Relaxed structures from a DFT study of atomic F adsorbed on a free monolayer of MoS2

They can include metastable forms and reference structures, such as a clean host or a free molecule. Learned potentials proposed many of the starting structures, and made any amorphous part.

A slab (FMo16S32, net moment 1 μB), relaxed in r2SCAN+rVV10 with the first atom held:
49
Lattice="12.6927 0 0 -6.3464 10.9922 0 0 0 20" pbc="T T F"
S 1.587 0.916 5
S 4.763 0.913 5
S 7.938 0.916 4.999
S 11.109 0.917 5.002
S 0.003 3.666 5.006
S 3.174 3.663 5
S 6.351 3.663 5
S 9.522 3.666 5.006
S -1.584 6.412 5.009
S 1.59 6.411 5.011
S 4.763 6.416 5.007
S 7.935 6.412 5.011
S -3.171 9.155 5.003
S 0.004 9.155 5.003
S 3.178 9.159 5.003
S 6.347 9.159 5.003
Mo 0.003 1.832 6.558
Mo 3.174 1.828 6.555
Mo 6.351 1.828 6.554
Mo 9.522 1.832 6.558
Mo -1.584 4.58 6.562
Mo 1.59 4.579 6.563
Mo 4.763 4.571 6.551
Mo 7.935 4.579 6.563
Mo -3.171 7.326 6.564
Mo 0.003 7.327 6.564
Mo 3.177 7.335 6.57
Mo 6.348 7.335 6.57
Mo -4.757 10.079 6.556
Mo -1.584 10.074 6.557
Mo 1.589 10.079 6.556
Mo 4.763 10.078 6.559
S 1.589 0.916 8.113
S 4.763 0.913 8.11
S 7.936 0.916 8.112
S 11.109 0.917 8.114
S 0.003 3.662 8.117
S 3.173 3.654 8.114
S 6.353 3.654 8.114
S 9.523 3.662 8.117
S -1.584 6.411 8.119
S 1.585 6.409 8.123
S 4.763 6.443 8.092
S 7.94 6.408 8.123
S -3.17 9.162 8.115
S 0.003 9.163 8.114
S 3.17 9.174 8.115
S 6.355 9.174 8.116
F 4.76 7.131 9.778
